Crystal record: Cs4BeAsP (R3m)

Cs4BeAsP was built from Cs4BeP2 (R-3m; itself a constructed crystal) by replacing 50% of the P by As in an ordered pattern.

We optimised the atoms and lattice with plane-wave HSE06 in our DFT code, keeping the symmetry. For comparison we relaxed it with r2SCAN (our DFT code), the hybrid PBE0+SOC (our DFT code) and the machine-learned potential PET-OMAD-S.

Computing times, on virtual CPUs of a shared AMD EPYC server
Method | k-points | One run
HSE06 (our DFT code) | 5×5×5 | 89 s on 4 CPUs
r2SCAN (our DFT code) | 5×5×5 | 59 s on 1 CPU
MS2 (GPAW) | 5×5×5 | not given
PBE0+SOC (our DFT code) | 3×3×3 | 2 min on 4 CPUs
PET-OMAD-S | n/a | under 1 s on 1 CPU
One run is the wall time to compute the 7-atom cell from scratch, at fixed geometry with those k-points, plus any analysis of its bands, orbitals and charges, which differs between methods. Semilocal runs correct the energies, forces and stresses of PBE0+SOC (our DFT code) for a coarse k-mesh, and a single run's time leaves them out.

The formation energy's elemental references include orthorhombic P. PBE0 is a global hybrid on PBE. PBE0 typically makes a semiconductor's gap 0.5 eV too wide.

data_Cs4BeAsP
_symmetry_space_group_name_H-M 'R3m'
_symmetry_Int_Tables_number 160
_cell_length_a 6.167
_cell_length_b 6.167
_cell_length_c 26.973
_cell_angle_alpha 90
_cell_angle_beta 90
_cell_angle_gamma 120
loop_
_atom_site_label
_atom_site_fract_x
_atom_site_fract_y
_atom_site_fract_z
Be1 0 0 0.9981
As1 0 0 0.0755
P1 0 0 0.9246
Cs1 0 0 0.2099
Cs2 0 0 0.7926
Cs3 0 0 0.3699
Cs4 0 0 0.6293

At 0 K, PBEsol in the program VASP finds no imaginary vibration at the zone centre.

Property | HSE06 | r2SCAN | PBE0+SOC | PET-OMAD-S
Band gap (eV) | 1.56 | 1.30 | 2.22 | n/a
Formation energy (eV/atom) | −0.431 | −0.539 | n/a | −0.382
Volume per atom (Å³) | 42.31 | 42.16 | 42.20 | 39.84
Bulk modulus (GPa) | 14 | 15 | 14 | 15
Harmonic-mean electron mass (m_e) | n/a | 0.353 | n/a | n/a
Harmonic-mean hole mass (m_e) | n/a | 1.31 | n/a | n/a
Shear modulus (GPa) | 6 | 6 | 6 | 6

In HSE06 the gap is indirect. LDA in our DFT code disagrees on the harmonic-mean hole mass, giving 0.94 m_e.